Relaxed point defects in Pr2Rh3Ge5 (Ibam)

Each is one defect in a periodic cell, named by the atoms that it adds and removes. Nearby atoms may have rearranged, and its site needn't be the most stable one. Unless it was free, the lattice is the bulk crystal's, which may come from another functional.

One interstitial H atom (Ge20HPr8Rh12), relaxed in r2SCAN with the lattice free:
41
Lattice="-0.0004 -0.0071 -6.1173 5.0671 6.0102 -9.168 20.2474 -0.0029 -18.3501" pbc="T T T"
Ge 21.874 4.796 -27.537
Ge 20.283 3.298 -26.015
Rh 21.364 1.679 -24.478
Pr 22.998 4.428 -24.477
Ge 18.759 4.859 -24.519
H 17.03 3.325 -23.289
Ge 20.286 3.316 -22.956
Ge 15.205 5.998 -22.933
Ge 16.82 1.223 -21.407
Rh 19.197 1.685 -21.439
Rh 14.116 4.328 -21.436
Pr 17.584 4.449 -21.353
Rh 15.216 0.006 -19.898
Ge 15.225 2.728 -19.902
Ge 15.203 5.982 -19.869
Ge 13.58 1.214 -18.422
Pr 17.957 1.564 -18.395
Pr 12.862 4.42 -18.376
Rh 16.346 4.313 -18.31
Rh 15.242 0.092 -16.868
Ge 15.061 2.681 -16.854
Ge 10.128 3.3 -16.825
Pr 12.45 1.594 -15.301
Rh 9.062 1.669 -15.279
Pr 7.434 4.419 -15.298
Ge 11.731 4.798 -15.314
Ge 10.14 3.319 -13.767
Pr 7.798 1.582 -12.231
Rh 11.2 1.676 -12.238
Rh 6.176 4.33 -12.246
Ge 8.552 4.809 -12.235
Rh 5.085 -0.005 -10.715
Ge 5.092 2.709 -10.712
Ge 6.675 1.214 -9.18
Pr 2.377 1.602 -9.189
Rh 4.013 4.343 -9.186
Rh 5.077 0.006 -7.662
Ge 5.085 2.713 -7.654
Ge 3.497 1.215 -6.129
Ge 0.035 0.002 -4.601
Ge 0.041 0.009 -1.558
